Relaxed structures from a DFT study of Si substituting for Ti at the coincidence interface of C54 TiSi2(001) with Ti-terminated TiN(111)

They can include metastable forms and reference structures, such as a clean host or a free molecule. Learned potentials proposed many of the starting structures, and made any amorphous part.

A periodic cell (N57Si85Ti117), relaxed in r2SCAN with the first 59 atoms held:
259
Lattice="11.873 4.1324 0 2.3153 12.3972 0 -0.4881 -0.3071 22.7451" pbc="T T T"
N 1.489 0.721 18.71
N 5.993 2.881 18.668
N 3.136 3.07 18.7
N 7.623 5.269 18.695
N 4.684 5.479 18.718
N 9.222 7.666 18.739
N 3.45 8.088 18.72
N 10.833 10.036 18.676
N 7.937 10.29 18.726
N 2.166 10.709 18.737
N 12.441 12.46 18.709
N 9.554 12.662 18.678
N 6.671 12.865 18.701
N 11.152 15.067 18.676
N 10.489 5.062 18.759
N 1.853 5.725 18.753
N 12.097 7.457 18.769
N 6.315 7.886 18.763
N 5.061 10.464 18.775
Ti 6.109 4.567 19.762
Ti 10.93 11.698 19.77
Ti 0.026 -0.016 19.913
Ti 4.564 2.109 19.883
Ti 1.655 2.391 19.912
Ti 8.968 4.285 19.94
Ti 7.717 6.919 19.888
Ti 4.81 7.104 19.927
Ti 12.232 9.164 19.925
Ti 9.324 9.356 19.869
Ti 3.497 9.743 19.923
Ti 8.077 11.992 19.931
Ti 5.141 12.143 19.874
Ti 12.467 14.15 19.894
Ti 9.672 14.332 19.906
Ti 3.227 4.673 19.955
Ti 10.572 6.721 20.025
Ti 1.941 7.447 19.95
Ti 6.492 9.552 20.028
Si 1.203 1.204 22.134
Si 3.486 2.709 22.093
Si 8.522 5.519 22.101
Si 6.182 6.657 22.086
Si 1.659 9.376 22.079
Si 10.833 9.557 22.088
Si 8.543 10.79 22.101
Si 3.856 11.013 22.117
Si 8.488 13.602 22.071
Si 10.798 15.091 22.109
Si 3.765 5.577 22.229
Si 1.316 6.602 22.236
Ti 6.071 3.892 22.257
Ti 1.279 3.96 22.319
Ti 10.782 3.991 22.339
Ti 3.899 8.213 22.34
Ti 8.494 8.15 22.325
Ti 6.212 12.269 22.303
Ti 10.915 12.4 22.256
Si 10.831 6.714 22.496
Si 6.184 9.599 22.482
Ti 5.411 2.253 1.522
Ti 12.545 14.646 1.536
Si 3.069 3.666 1.628
Si 7.849 3.652 1.594
Si 5.353 4.995 1.607
Ti 7.791 6.375 1.619
Si 3.024 9.097 1.638
Ti 10.169 10.51 1.599
Si 3.052 11.887 1.628
Si 7.833 11.863 1.647
Si 12.598 11.909 1.601
Si 5.34 13.262 1.588
Si 10.104 13.256 1.577
Ti 0.7 2.219 1.718
Si 10.117 5.022 1.69
Ti 3.035 6.377 1.685
Si 5.466 7.758 1.711
Si 10.163 7.766 1.723
Si 7.794 9.103 1.711
Si 12.486 9.116 1.678
Ti 5.381 10.531 1.7
Ti 3.034 2.246 3.743
Si 5.465 3.627 3.749
Si 10.182 11.929 3.734
Si 7.699 13.266 3.72
Si 12.457 13.274 3.741
Ti 10.114 14.65 3.75
Si 0.625 0.82 3.821
Si 0.696 3.645 3.792
Si 10.212 3.633 3.775
Si 3.003 4.98 3.794
Si 7.737 4.964 3.792
Ti 5.407 6.348 3.807
Ti 10.162 6.368 3.836
Si 7.809 7.741 3.811
Si 3.051 7.768 3.797
Si 5.372 9.116 3.803
Si 10.125 9.147 3.783
Ti 3 10.511 3.786
Ti 7.774 10.518 3.79
Ti 12.527 10.537 3.771
Si 5.411 11.937 3.789
Si 4.301 1.609 5.858
Si 1.828 2.895 5.893
Si 6.552 2.907 5.949
Ti 4.229 4.304 5.923
Ti 8.975 4.31 5.949
Si 1.857 5.71 5.892
Si 8.909 7.032 5.948
Si 4.179 7.066 5.909
Ti 6.579 8.423 5.924
Ti 11.33 8.435 5.883
Ti 1.814 8.477 5.902
Si 4.222 9.841 5.908
Si 8.978 9.809 5.897
Si 6.535 11.174 5.874
Si 11.286 11.231 5.864
Ti 4.2 12.584 5.946
Ti 8.936 12.593 5.86
Si 11.338 13.995 5.914
Si 13.625 15.33 5.949
Si 6.635 5.677 5.971
Si 11.408 5.689 5.963
Si 11.287 9.866 7.936
Ti 6.512 12.57 7.941
Ti 1.895 4.285 8.001
Si 1.762 7.074 8.002
Si 11.278 7.101 8.03
Ti 4.197 8.457 8.02
Si 6.623 9.853 8.009
Si 8.93 11.182 7.961
Si 1.898 1.582 8.104
Si 4.206 2.845 8.058
Si 4.205 5.74 8.06
Si 8.998 5.709 8.107
Si 6.509 7.065 8.099
Ti 8.937 8.447 8.088
Si 1.876 9.834 8.096
Si 4.147 11.158 8.063
Ti 11.282 12.598 8.075
Si 8.863 13.903 8.094
Si 11.196 15.301 8.09
Ti 6.535 4.296 8.224
Ti 11.36 4.308 8.16
Si 12.388 9.117 9.893
Si 7.847 12.085 9.939
Ti 0.523 2.256 10.122
Ti 2.866 6.321 10.11
Ti 10.143 10.534 10.098
Ti 5.505 10.626 10.114
Ti 7.769 6.363 10.189
Si 5.479 8.025 10.222
Si 2.978 8.961 10.22
Si 5.478 13.341 10.246
Ti 12.518 14.765 10.176
Si 7.966 3.709 10.306
Si 10.114 7.893 10.333
Si 7.825 9.195 10.331
Si 3.283 11.85 10.342
Si 5.655 2.929 10.35
Si 2.614 3.699 10.412
Si 10.174 5.057 10.376
Si 5.224 5.451 10.382
Si 12.476 11.952 10.351
Si 10.27 13.132 10.356
Ti 12.208 9.104 12.378
Ti 8.093 11.873 12.433
Ti 4.483 2.142 12.457
Ti 1.666 2.389 12.544
Ti 8.999 4.336 12.548
Ti 6.181 4.528 12.549
Ti 3.3 4.805 12.544
Ti 10.592 6.673 12.508
Ti 4.859 7.098 12.51
Ti 1.991 7.432 12.529
Ti 6.431 9.488 12.503
Ti 3.574 9.859 12.485
Ti 5.157 12.15 12.507
Ti 9.7 14.395 12.453
Ti -0.078 0.029 12.563
Ti 9.347 9.294 12.557
Ti 10.958 11.736 12.565
Ti 7.732 6.953 12.696
Ti 12.565 14.1 12.68
N 8.189 13.587 13.623
N 3.003 1.418 13.713
N 0.129 1.667 13.733
N 4.634 3.805 13.69
N 1.742 4.062 13.676
N 3.347 6.453 13.734
N 10.74 8.375 13.704
N 4.943 8.812 13.699
N 2.116 9.054 13.725
N 12.356 10.771 13.679
N 9.454 10.984 13.7
N 6.567 11.2 13.668
N 3.668 11.466 13.733
N 11.041 13.395 13.731
N 7.514 3.601 13.751
N 9.117 5.999 13.769
N 6.223 6.208 13.752
N 7.834 8.623 13.76
N 12.676 15.782 13.772
Ti 1.499 0.707 14.945
Ti 5.984 2.858 14.903
Ti 3.121 3.093 14.931
Ti 4.735 5.486 14.947
Ti 1.841 5.703 14.913
Ti 12.111 7.455 14.923
Ti 3.454 8.11 14.944
Ti 10.849 10.058 14.909
Ti 7.945 10.27 14.932
Ti 5.075 10.491 14.923
Ti 9.557 12.668 14.907
Ti 6.693 12.878 14.89
Ti 10.484 5.061 14.97
Ti 7.607 5.268 14.975
Ti 9.23 7.679 14.979
Ti 6.33 7.889 14.977
Ti 2.205 10.706 14.97
Ti 12.463 12.449 14.952
Ti 11.178 15.049 14.966
N 0.001 -0.009 16.237
N 4.49 2.141 16.19
N 1.612 2.38 16.217
N 8.996 4.337 16.231
N 6.097 4.539 16.206
N 3.217 4.764 16.208
N 10.617 6.725 16.235
N 7.726 6.943 16.239
N 4.833 7.155 16.228
N 1.962 7.373 16.217
N 12.222 9.116 16.208
N 9.336 9.331 16.22
N 6.447 9.548 16.232
N 3.582 9.767 16.234
N 10.942 11.717 16.197
N 8.056 11.939 16.199
N 5.193 12.153 16.207
N 12.57 14.12 16.229
N 9.673 14.323 16.201
Ti 2.987 1.427 17.482
Ti 0.118 1.661 17.526
Ti 7.49 3.605 17.464
Ti 4.593 3.822 17.468
Ti 1.727 4.045 17.512
Ti 9.108 5.999 17.524
Ti 6.209 6.22 17.492
Ti 3.34 6.424 17.505
Ti 10.729 8.387 17.506
Ti 7.82 8.603 17.528
Ti 4.953 8.83 17.532
Ti 2.058 9.042 17.502
Ti 12.337 10.779 17.474
Ti 9.44 10.983 17.461
Ti 6.563 11.207 17.506
Ti 3.686 11.435 17.5
Ti 11.061 13.391 17.47
Ti 8.186 13.602 17.468
Ti 12.687 15.79 17.519

A periodic cell (N57Si85Ti117), relaxed in r2SCAN with the first 59 atoms held:
259
Lattice="11.873 4.1324 0 2.3153 12.3972 0 -0.4881 -0.3071 22.7451" pbc="T T T"
N 1.489 0.721 18.71
N 5.993 2.881 18.668
N 3.136 3.07 18.7
N 7.623 5.269 18.695
N 4.684 5.479 18.718
N 9.222 7.666 18.739
N 3.45 8.088 18.72
N 10.833 10.036 18.676
N 7.937 10.29 18.726
N 2.166 10.709 18.737
N 12.441 12.46 18.709
N 9.554 12.662 18.678
N 6.671 12.865 18.701
N 11.152 15.067 18.676
N 10.489 5.062 18.759
N 1.853 5.725 18.753
N 12.097 7.457 18.769
N 6.315 7.886 18.763
N 5.061 10.464 18.775
Ti 6.109 4.567 19.762
Ti 10.93 11.698 19.77
Ti 0.026 -0.016 19.913
Ti 4.564 2.109 19.883
Ti 1.655 2.391 19.912
Ti 8.968 4.285 19.94
Ti 7.717 6.919 19.888
Ti 4.81 7.104 19.927
Ti 12.232 9.164 19.925
Ti 9.324 9.356 19.869
Ti 3.497 9.743 19.923
Ti 8.077 11.992 19.931
Ti 5.141 12.143 19.874
Ti 12.467 14.15 19.894
Ti 9.672 14.332 19.906
Ti 3.227 4.673 19.955
Ti 10.572 6.721 20.025
Ti 1.941 7.447 19.95
Ti 6.492 9.552 20.028
Si 1.203 1.204 22.134
Si 3.486 2.709 22.093
Si 8.522 5.519 22.101
Si 6.182 6.657 22.086
Si 1.659 9.376 22.079
Si 10.833 9.557 22.088
Si 8.543 10.79 22.101
Si 3.856 11.013 22.117
Si 8.488 13.602 22.071
Si 10.798 15.091 22.109
Si 3.765 5.577 22.229
Si 1.316 6.602 22.236
Ti 6.071 3.892 22.257
Ti 1.279 3.96 22.319
Ti 10.782 3.991 22.339
Ti 3.899 8.213 22.34
Ti 8.494 8.15 22.325
Ti 6.212 12.269 22.303
Ti 10.915 12.4 22.256
Si 10.831 6.714 22.496
Si 6.184 9.599 22.482
Ti 5.402 2.236 1.526
Ti 12.536 14.632 1.538
Si 3.058 3.648 1.628
Si 7.837 3.635 1.595
Si 5.347 4.982 1.602
Ti 7.783 6.363 1.618
Si 3.013 9.083 1.637
Ti 10.159 10.496 1.604
Si 3.046 11.873 1.629
Si 12.587 11.894 1.603
Si 5.33 13.246 1.59
Si 10.093 13.239 1.579
Ti 0.689 2.203 1.718
Si 10.107 5.005 1.69
Ti 3.026 6.365 1.682
Si 5.462 7.744 1.708
Si 10.155 7.753 1.727
Si 7.784 9.092 1.714
Si 12.479 9.104 1.676
Ti 5.372 10.517 1.701
Si 7.824 11.847 1.652
Ti 3.024 2.228 3.748
Si 5.447 3.604 3.733
Si 10.169 11.912 3.746
Si 7.69 13.247 3.728
Si 12.444 13.251 3.746
Si 0.614 0.803 3.821
Si 0.668 3.625 3.791
Si 10.204 3.608 3.776
Si 7.738 4.946 3.775
Si 2.983 4.967 3.781
Ti 5.39 6.332 3.8
Ti 10.143 6.349 3.84
Si 7.794 7.73 3.823
Si 3.034 7.752 3.797
Si 5.352 9.09 3.803
Si 10.092 9.127 3.794
Ti 2.99 10.491 3.786
Ti 7.756 10.503 3.801
Ti 12.501 10.519 3.773
Si 5.403 11.923 3.796
Ti 10.107 14.629 3.752
Si 4.259 1.575 5.871
Si 1.796 2.869 5.877
Si 6.554 2.895 5.915
Ti 4.205 4.28 5.893
Ti 8.967 4.274 5.941
Si 6.609 5.625 5.923
Si 1.833 5.676 5.882
Si 4.163 7.034 5.909
Ti 1.8 8.447 5.91
Ti 6.549 8.422 5.939
Ti 11.298 8.409 5.891
Si 4.216 9.811 5.91
Si 8.944 9.797 5.927
Si 6.499 11.157 5.897
Si 11.257 11.184 5.889
Ti 8.905 12.547 5.877
Si 11.344 13.958 5.915
Si 11.381 5.652 5.966
Si 8.895 7.003 5.959
Ti 4.17 12.538 5.951
Si 13.626 15.299 5.964
Si 4.146 2.902 8.05
Ti 1.811 4.258 7.976
Si 4.14 5.663 8.016
Si 1.714 7.016 7.986
Si 6.593 6.981 7.987
Si 11.219 7.061 8.031
Ti 4.146 8.408 8.045
Si 11.238 9.813 7.974
Si 8.867 11.163 8.015
Ti 6.537 12.607 7.974
Si 8.98 13.909 8.005
Si 1.872 1.551 8.074
Ti 6.549 4.255 8.137
Si 9.006 5.643 8.123
Ti 8.853 8.421 8.108
Si 1.878 9.806 8.103
Si 6.539 9.91 8.095
Si 4.192 11.096 8.092
Ti 11.281 12.54 8.09
Si 11.248 15.267 8.103
Ti 11.402 4.269 8.184
Si 5.226 7.188 9.91
Si 12.365 9.027 9.922
Si 7.651 11.876 10.04
Ti 0.506 2.229 10.112
Ti 5.508 2.19 10.093
Ti 2.794 6.196 10.092
Ti 10.043 10.444 10.132
Ti 7.607 6.124 10.158
Ti 12.508 14.664 10.187
Si 3.153 1.103 10.304
Si 2.748 3.548 10.343
Si 7.825 3.489 10.327
Si 10.055 7.795 10.34
Si 2.739 8.78 10.284
Si 5.059 9.598 10.331
Si 3.518 11.915 10.299
Si 4.982 4.811 10.372
Si 10.13 4.989 10.354
Si 7.798 8.814 10.411
Si 12.361 11.816 10.356
Si 9.996 13.041 10.358
Ti 4.852 7.134 12.437
Ti 12.203 9.128 12.396
Ti -0.056 0.002 12.503
Ti 4.454 2.167 12.539
Ti 8.987 4.318 12.527
Ti 3.285 4.788 12.536
Ti 10.602 6.656 12.511
Ti 1.985 7.421 12.525
Ti 6.459 9.559 12.505
Ti 3.57 9.837 12.476
Ti 8.162 11.983 12.461
Ti 5.171 12.152 12.485
Ti 9.709 14.376 12.505
Ti 1.649 2.38 12.556
Ti 6.192 4.525 12.553
Ti 7.752 6.983 12.63
Ti 9.35 9.307 12.59
Ti 10.954 11.747 12.557
Ti 12.577 14.095 12.689
N 2.991 1.404 13.722
N 0.125 1.648 13.722
N 4.629 3.83 13.714
N 1.732 4.058 13.675
N 9.115 5.999 13.743
N 6.226 6.228 13.703
N 3.358 6.452 13.708
N 10.741 8.372 13.701
N 4.959 8.825 13.684
N 2.118 9.045 13.736
N 12.352 10.778 13.692
N 9.461 10.995 13.72
N 6.593 11.231 13.65
N 3.68 11.463 13.719
N 8.185 13.623 13.698
N 7.513 3.6 13.76
N 7.834 8.634 13.76
N 11.056 13.399 13.75
N 12.687 15.786 13.752
Ti 1.495 0.71 14.94
Ti 5.986 2.881 14.926
Ti 3.113 3.095 14.944
Ti 7.611 5.281 14.95
Ti 4.738 5.499 14.93
Ti 1.85 5.702 14.911
Ti 12.104 7.457 14.924
Ti 6.338 7.89 14.948
Ti 3.468 8.114 14.933
Ti 10.853 10.055 14.918
Ti 7.944 10.283 14.933
Ti 5.082 10.498 14.917
Ti 9.572 12.672 14.929
Ti 6.683 12.87 14.911
Ti 10.485 5.054 14.958
Ti 9.228 7.678 14.97
Ti 2.212 10.711 14.957
Ti 12.466 12.445 14.959
Ti 11.18 15.064 14.972
N -0.003 -0.01 16.234
N 4.488 2.148 16.201
N 1.608 2.378 16.22
N 8.995 4.343 16.228
N 6.101 4.553 16.205
N 3.221 4.769 16.205
N 10.614 6.724 16.229
N 7.725 6.949 16.23
N 4.839 7.163 16.22
N 1.971 7.375 16.213
N 12.226 9.114 16.208
N 9.337 9.33 16.22
N 6.449 9.549 16.224
N 3.585 9.769 16.225
N 10.949 11.718 16.206
N 8.058 11.942 16.206
N 5.19 12.153 16.212
N 12.577 14.123 16.226
N 9.678 14.33 16.21
Ti 2.986 1.426 17.486
Ti 0.117 1.66 17.525
Ti 7.493 3.611 17.465
Ti 4.593 3.828 17.471
Ti 1.727 4.046 17.511
Ti 9.107 5.999 17.518
Ti 6.209 6.223 17.484
Ti 3.341 6.426 17.501
Ti 10.729 8.386 17.508
Ti 7.819 8.603 17.523
Ti 4.955 8.831 17.527
Ti 2.062 9.043 17.501
Ti 12.339 10.778 17.474
Ti 9.441 10.983 17.464
Ti 6.563 11.206 17.512
Ti 3.688 11.436 17.492
Ti 11.064 13.394 17.476
Ti 8.185 13.605 17.473
Ti 12.689 15.792 17.519

A periodic cell (N57Si85Ti117), relaxed in r2SCAN with the first 59 atoms held:
259
Lattice="11.873 4.1324 0 2.3153 12.3972 0 -0.4881 -0.3071 22.7451" pbc="T T T"
N 1.489 0.721 18.71
N 5.993 2.881 18.668
N 3.136 3.07 18.7
N 7.623 5.269 18.695
N 4.684 5.479 18.718
N 9.222 7.666 18.739
N 3.45 8.088 18.72
N 10.833 10.036 18.676
N 7.937 10.29 18.726
N 2.166 10.709 18.737
N 12.441 12.46 18.709
N 9.554 12.662 18.678
N 6.671 12.865 18.701
N 11.152 15.067 18.676
N 10.489 5.062 18.759
N 1.853 5.725 18.753
N 12.097 7.457 18.769
N 6.315 7.886 18.763
N 5.061 10.464 18.775
Ti 6.109 4.567 19.762
Ti 10.93 11.698 19.77
Ti 0.026 -0.016 19.913
Ti 4.564 2.109 19.883
Ti 1.655 2.391 19.912
Ti 8.968 4.285 19.94
Ti 7.717 6.919 19.888
Ti 4.81 7.104 19.927
Ti 12.232 9.164 19.925
Ti 9.324 9.356 19.869
Ti 3.497 9.743 19.923
Ti 8.077 11.992 19.931
Ti 5.141 12.143 19.874
Ti 12.467 14.15 19.894
Ti 9.672 14.332 19.906
Ti 3.227 4.673 19.955
Ti 10.572 6.721 20.025
Ti 1.941 7.447 19.95
Ti 6.492 9.552 20.028
Si 1.203 1.204 22.134
Si 3.486 2.709 22.093
Si 8.522 5.519 22.101
Si 6.182 6.657 22.086
Si 1.659 9.376 22.079
Si 10.833 9.557 22.088
Si 8.543 10.79 22.101
Si 3.856 11.013 22.117
Si 8.488 13.602 22.071
Si 10.798 15.091 22.109
Si 3.765 5.577 22.229
Si 1.316 6.602 22.236
Ti 6.071 3.892 22.257
Ti 1.279 3.96 22.319
Ti 10.782 3.991 22.339
Ti 3.899 8.213 22.34
Ti 8.494 8.15 22.325
Ti 6.212 12.269 22.303
Ti 10.915 12.4 22.256
Si 10.831 6.714 22.496
Si 6.184 9.599 22.482
Ti 5.429 2.262 1.511
Ti 12.565 14.654 1.534
Si 3.086 3.664 1.63
Si 7.871 3.657 1.59
Si 5.369 5.001 1.605
Ti 7.806 6.38 1.623
Si 3.043 9.115 1.639
Ti 10.19 10.518 1.592
Si 3.075 11.899 1.633
Si 7.86 11.866 1.638
Si 12.615 11.918 1.594
Si 5.351 13.266 1.607
Si 10.118 13.265 1.575
Ti 0.713 2.22 1.725
Si 10.133 5.025 1.694
Ti 3.055 6.387 1.685
Si 5.487 7.768 1.703
Si 10.174 7.769 1.721
Si 7.812 9.117 1.714
Si 12.506 9.124 1.675
Ti 5.401 10.547 1.711
Si 5.501 3.622 3.738
Si 10.239 11.928 3.715
Si 7.739 13.272 3.702
Si 12.512 13.285 3.737
Ti 3.094 2.244 3.772
Si 10.264 3.637 3.77
Si 0.724 3.652 3.781
Si 3.047 4.986 3.785
Si 7.777 4.966 3.79
Ti 5.451 6.356 3.796
Ti 10.204 6.371 3.837
Si 3.104 7.784 3.788
Si 7.854 7.758 3.809
Si 5.423 9.129 3.811
Si 10.174 9.153 3.771
Ti 3.066 10.527 3.797
Ti 7.814 10.531 3.798
Ti 12.572 10.542 3.764
Si 5.497 11.939 3.849
Ti 10.154 14.649 3.754
Si 0.692 0.832 3.853
Ti 9.041 12.617 5.817
Si 4.414 1.565 5.891
Si 1.87 2.946 5.868
Si 6.608 2.934 5.92
Ti 4.265 4.296 5.914
Ti 9.043 4.33 5.939
Si 1.911 5.734 5.882
Si 4.223 7.07 5.9
Ti 6.636 8.446 5.931
Ti 11.376 8.446 5.879
Ti 1.871 8.49 5.892
Si 9.031 9.793 5.87
Si 4.324 9.88 5.915
Si 11.351 11.227 5.869
Si 11.418 14.018 5.901
Si 13.697 15.349 5.948
Si 6.689 5.7 5.955
Si 11.432 5.703 5.976
Si 8.952 7.031 5.952
Si 6.686 11.249 5.988
Ti 4.277 12.596 6.024
Si 9.11 11.168 7.874
Si 1.655 1.729 8.022
Ti 1.875 4.315 7.984
Si 1.813 7.07 7.98
Ti 4.235 8.466 8.016
Si 11.364 9.861 7.961
Si 9.158 13.982 7.998
Si 4.195 3.087 8.107
Si 9.028 5.715 8.113
Si 4.259 5.752 8.053
Si 6.546 7.062 8.098
Si 11.25 7.137 8.052
Ti 8.978 8.456 8.08
Si 1.888 9.834 8.09
Si 6.679 9.761 8.061
Si 4.065 11.089 8.087
Ti 11.381 12.601 8.066
Si 11.288 15.325 8.104
Ti 6.593 4.308 8.154
Ti 11.396 4.313 8.174
Si 6.06 12.886 8.273
Si 7.785 11.905 9.718
Si 12.464 9.114 9.948
Ti 5.478 2.167 10.044
Ti 2.904 6.348 10.102
Ti 10.132 10.516 10.077
Ti 5.532 10.65 10.101
Ti 0.518 2.31 10.152
Ti 7.725 6.224 10.181
Si 5.465 7.98 10.23
Si 2.992 8.97 10.21
Ti 12.566 14.763 10.195
Si 7.793 3.532 10.329
Si 2.849 3.62 10.326
Si 10.088 7.883 10.346
Si 12.461 11.979 10.348
Si 10.081 13.115 10.314
Si 10.168 5.048 10.37
Si 5.128 5.143 10.359
Si 7.826 9.092 10.362
Si 3.262 11.8 10.367
Si 2.978 1.126 10.477
Ti 8.068 11.938 12.317
Ti 12.169 9.103 12.405
Ti 4.437 2.155 12.539
Ti 8.974 4.325 12.522
Ti 6.182 4.512 12.543
Ti 3.282 4.798 12.526
Ti 10.581 6.672 12.508
Ti 4.841 7.088 12.496
Ti 1.969 7.432 12.512
Ti 6.416 9.507 12.513
Ti 3.554 9.861 12.487
Ti 10.93 11.747 12.532
Ti 9.67 14.37 12.482
Ti -0.1 0.024 12.57
Ti 1.644 2.383 12.566
Ti 9.325 9.316 12.562
Ti 5.127 12.14 12.553
Ti 7.726 6.972 12.654
Ti 12.544 14.096 12.681
N 0.111 1.667 13.742
N 4.616 3.823 13.701
N 1.725 4.068 13.675
N 6.218 6.204 13.725
N 3.333 6.448 13.721
N 10.718 8.377 13.704
N 4.93 8.808 13.687
N 2.1 9.053 13.721
N 12.336 10.778 13.663
N 9.423 11.006 13.678
N 6.561 11.207 13.66
N 3.645 11.46 13.75
N 11.025 13.393 13.731
N 8.161 13.593 13.664
N 2.979 1.415 13.759
N 7.502 3.594 13.755
N 9.1 6 13.751
N 7.822 8.63 13.753
N 12.658 15.782 13.768
Ti 5.972 2.875 14.915
Ti 3.104 3.101 14.947
Ti 4.727 5.489 14.938
Ti 1.831 5.71 14.908
Ti 12.095 7.461 14.928
Ti 3.446 8.108 14.937
Ti 10.841 10.062 14.903
Ti 7.931 10.28 14.919
Ti 5.058 10.481 14.931
Ti 12.447 12.442 14.946
Ti 9.546 12.663 14.9
Ti 6.677 12.863 14.908
Ti 1.481 0.708 14.962
Ti 10.469 5.061 14.967
Ti 7.596 5.274 14.957
Ti 9.218 7.683 14.97
Ti 6.326 7.887 14.962
Ti 2.19 10.705 14.972
Ti 11.164 15.054 14.967
N -0.015 -0.011 16.243
N 4.48 2.144 16.197
N 1.599 2.383 16.226
N 8.986 4.338 16.229
N 6.093 4.545 16.206
N 3.21 4.771 16.208
N 10.606 6.726 16.233
N 7.719 6.945 16.233
N 4.827 7.159 16.223
N 1.955 7.375 16.214
N 12.213 9.12 16.206
N 9.328 9.333 16.213
N 6.442 9.546 16.227
N 3.572 9.763 16.233
N 10.934 11.719 16.195
N 8.049 11.938 16.2
N 5.183 12.151 16.216
N 12.56 14.118 16.229
N 9.665 14.322 16.201
Ti 2.983 1.427 17.488
Ti 0.112 1.661 17.529
Ti 7.488 3.607 17.464
Ti 4.591 3.826 17.471
Ti 1.721 4.048 17.512
Ti 9.103 6 17.521
Ti 6.205 6.22 17.486
Ti 3.337 6.424 17.503
Ti 10.724 8.388 17.506
Ti 7.815 8.603 17.524
Ti 4.95 8.83 17.531
Ti 2.056 9.041 17.5
Ti 12.332 10.779 17.472
Ti 9.436 10.983 17.457
Ti 6.56 11.204 17.51
Ti 3.682 11.434 17.5
Ti 11.058 13.391 17.471
Ti 8.183 13.603 17.469
Ti 12.682 15.79 17.521
